Relaxed structures from a DFT study of the reaction OH* + CF3COOH → O2CCF3* + H2O (surface group's replacement) on hydroxylated anatase TiO2(001), with 4.7 terminal OH per nm²

They can include metastable forms and reference structures, such as a clean host or a free molecule. Learned potentials proposed many of the starting structures, and made any amorphous part.

A slab (C2F3H11O79Ti36), relaxed in r2SCAN+rVV10 with the first 63 atoms held:
131
Lattice="11.3252 0 0 0 11.3252 0 0 0 27.5" pbc="T T F"
H 8.209 0.358 6
H 1.219 0.565 6.51
H 5.074 3.08 6.616
O 7.602 0.597 6.709
H 11.316 2.146 6.725
O 0.296 0.587 6.818
O 3.492 0.589 6.821
H 3.692 1.567 6.768
H 7.426 2.144 6.76
O 11.254 3.138 6.788
O 4.137 3.077 6.883
O 7.269 3.125 6.881
O 0.017 5.879 7.621
O 3.733 5.895 7.627
O 7.56 5.909 7.598
O 11.28 9.149 7.622
O 3.805 9.166 7.598
O 7.571 9.197 7.658
Ti 11.31 4.165 8.206
Ti 3.755 10.856 8.22
Ti 7.536 10.867 8.233
Ti 3.772 4.221 8.28
Ti 7.527 4.213 8.252
Ti 11.322 10.812 8.269
Ti -0.001 7.499 8.414
Ti 3.772 7.538 8.405
Ti 7.549 7.511 8.417
O 9.453 11.131 8.65
O 5.666 11.151 8.643
O 1.91 3.917 8.657
O 9.411 4.004 8.693
O 5.644 4.198 8.778
O 5.663 7.532 8.775
O 9.434 7.519 8.785
O 1.884 7.566 8.78
O 1.871 10.9 8.752
O 3.765 3.738 10.233
O 7.541 3.722 10.218
O 11.323 3.737 10.187
O 7.551 11.246 10.197
O 11.315 11.25 10.237
O 3.781 11.277 10.204
O 3.774 7.502 10.328
O 7.546 7.479 10.333
O 11.324 7.494 10.337
Ti 1.874 3.714 10.639
Ti 9.431 3.734 10.633
Ti 5.655 11.305 10.639
Ti 9.438 11.298 10.65
Ti 5.659 3.75 10.664
Ti 1.887 7.501 10.727
Ti 5.658 7.518 10.728
Ti 9.437 7.51 10.728
Ti 1.89 11.271 10.658
O 1.876 1.839 11.058
O 5.665 1.846 11.06
O 9.434 1.844 11.06
O 1.883 5.615 11.093
O 5.657 5.632 11.125
O 9.435 5.617 11.103
O 1.894 9.389 11.119
O 5.66 9.404 11.093
O 9.427 9.398 11.096
O 5.659 11.297 12.627
O 9.418 11.287 12.631
O 1.871 3.718 12.672
O 5.66 3.725 12.691
O 9.438 3.722 12.682
O 1.892 7.508 12.678
O 5.652 7.521 12.694
O 9.427 7.506 12.687
O 1.899 11.289 12.652
Ti 1.892 9.411 13.036
Ti 5.657 9.418 13.03
Ti 9.421 9.41 13.025
Ti 5.662 1.849 13.105
Ti 1.904 1.856 13.097
Ti 9.415 1.857 13.088
Ti 1.887 5.606 13.103
Ti 5.656 5.601 13.123
Ti 9.425 5.597 13.127
O 3.773 9.414 13.433
O 7.543 9.386 13.426
O 11.321 9.378 13.416
O 3.771 1.82 13.547
O 7.55 1.812 13.519
O 11.321 1.759 13.507
O 3.77 5.611 13.531
O 11.321 5.604 13.547
O 7.537 5.612 13.571
O 1.894 5.971 15.019
O 1.879 9.444 14.987
O 9.435 9.437 14.974
O 5.66 9.481 14.984
O 1.856 1.744 15.074
O 5.679 1.652 15.06
O 9.444 1.692 15.054
O 5.624 5.849 15.092
O 9.444 5.857 15.069
Ti 7.545 9.404 15.348
Ti 11.319 9.395 15.318
Ti 11.32 1.42 15.446
Ti 3.774 9.461 15.352
Ti 7.537 1.419 15.524
Ti 0.001 6.078 15.507
Ti 3.771 6.123 15.502
Ti 3.773 1.469 15.552
Ti 7.544 6.057 15.552
O 3.776 7.804 16.113
O 7.537 7.783 16.128
O 11.312 7.783 16.116
O 3.742 11.09 16.145
O 7.593 11.074 16.12
O 11.312 11.104 16.056
O 0.171 5.046 16.945
O 3.821 2.5 16.961
O 7.629 2.457 17.014
O 7.531 5.021 16.953
O 3.546 5.057 16.984
O 11.25 2.376 17.122
H 3.813 3.492 17.057
H 7.523 4.026 17.056
H 0.1 4.083 17.072
H 2.683 5.133 17.418
H 8.314 2.203 17.675
C 10.858 1.97 18.308
O 9.725 1.771 18.666
F 1.555 0.846 18.781
C 0.736 1.789 19.266
F 1.421 2.941 19.346
F 0.347 1.438 20.481

A slab (C2F3H11O79Ti36), relaxed in r2SCAN+rVV10 with the first 63 atoms held:
131
Lattice="11.3252 0 0 0 11.3252 0 0 0 27.5" pbc="T T F"
H 8.209 0.358 6
H 1.219 0.565 6.51
H 5.074 3.08 6.616
O 7.602 0.597 6.709
H 11.316 2.146 6.725
O 0.296 0.587 6.818
O 3.492 0.589 6.821
H 3.692 1.567 6.768
H 7.426 2.144 6.76
O 11.254 3.138 6.788
O 4.137 3.077 6.883
O 7.269 3.125 6.881
O 0.017 5.879 7.621
O 3.733 5.895 7.627
O 7.56 5.909 7.598
O 11.28 9.149 7.622
O 3.805 9.166 7.598
O 7.571 9.197 7.658
Ti 11.31 4.165 8.206
Ti 3.755 10.856 8.22
Ti 7.536 10.867 8.233
Ti 3.772 4.221 8.28
Ti 7.527 4.213 8.252
Ti 11.322 10.812 8.269
Ti -0.001 7.499 8.414
Ti 3.772 7.538 8.405
Ti 7.549 7.511 8.417
O 9.453 11.131 8.65
O 5.666 11.151 8.643
O 1.91 3.917 8.657
O 9.411 4.004 8.693
O 5.644 4.198 8.778
O 5.663 7.532 8.775
O 9.434 7.519 8.785
O 1.884 7.566 8.78
O 1.871 10.9 8.752
O 3.765 3.738 10.233
O 7.541 3.722 10.218
O 11.323 3.737 10.187
O 7.551 11.246 10.197
O 11.315 11.25 10.237
O 3.781 11.277 10.204
O 3.774 7.502 10.328
O 7.546 7.479 10.333
O 11.324 7.494 10.337
Ti 1.874 3.714 10.639
Ti 9.431 3.734 10.633
Ti 5.655 11.305 10.639
Ti 9.438 11.298 10.65
Ti 5.659 3.75 10.664
Ti 1.887 7.501 10.727
Ti 5.658 7.518 10.728
Ti 9.437 7.51 10.728
Ti 1.89 11.271 10.658
O 1.876 1.839 11.058
O 5.665 1.846 11.06
O 9.434 1.844 11.06
O 1.883 5.615 11.093
O 5.657 5.632 11.125
O 9.435 5.617 11.103
O 1.894 9.389 11.119
O 5.66 9.404 11.093
O 9.427 9.398 11.096
O 9.503 3.717 12.65
O 5.595 11.302 12.613
O 9.493 11.301 12.625
O 1.874 3.729 12.675
O 5.594 3.717 12.67
O 1.881 7.512 12.674
O 5.715 7.522 12.712
O 9.372 7.509 12.706
O 1.887 11.28 12.653
Ti 1.886 9.407 13.047
Ti 5.707 9.413 13.048
Ti 9.376 9.41 13.049
Ti 5.603 1.829 13.078
Ti 9.489 1.849 13.063
Ti 1.887 1.852 13.086
Ti 1.876 5.614 13.099
Ti 5.657 5.572 13.104
Ti 9.434 5.572 13.106
O 3.782 9.402 13.446
O 11.305 9.375 13.44
O 7.544 9.626 13.431
O 0.013 1.788 13.504
O 3.749 1.816 13.514
O 7.562 1.831 13.461
O 7.539 5.474 13.475
O 11.314 5.649 13.532
O 3.775 5.67 13.514
O 5.647 1.681 15.011
O 1.891 5.954 15.016
O 1.88 9.383 15.008
O 5.679 9.528 15.013
O 9.41 9.505 15.021
O 1.874 1.697 15.055
O 9.473 1.829 15.052
O 5.627 5.609 15.131
O 9.437 5.624 15.108
O 7.553 7.611 15.105
Ti 3.78 9.435 15.342
Ti 11.305 9.398 15.327
Ti 7.564 1.713 15.352
Ti 7.557 5.956 15.41
Ti 0.006 1.443 15.5
Ti 3.769 1.448 15.525
Ti 11.321 6.043 15.516
Ti 3.784 6.072 15.477
Ti 7.537 9.555 15.46
O 7.576 0.003 15.984
O 3.872 7.754 16.076
O 11.235 7.753 16.094
O 0.019 11.1 16.073
O 3.735 11.077 16.129
O 7.422 3.428 16.189
H 6.61 3.512 16.708
O 0.054 2.459 17.049
O 3.818 2.48 16.954
H 3.721 3.473 17.023
O 0.211 5.038 16.962
O 3.456 5.021 16.969
H 0.09 4.052 17.055
H 2.539 5.093 17.283
O 7.359 6.492 17.403
O 7.382 8.773 17.35
H 0.637 2.149 17.752
C 7.214 7.643 17.877
C 6.729 7.718 19.349
F 5.508 8.273 19.371
F 6.656 6.517 19.91
F 7.553 8.481 20.072
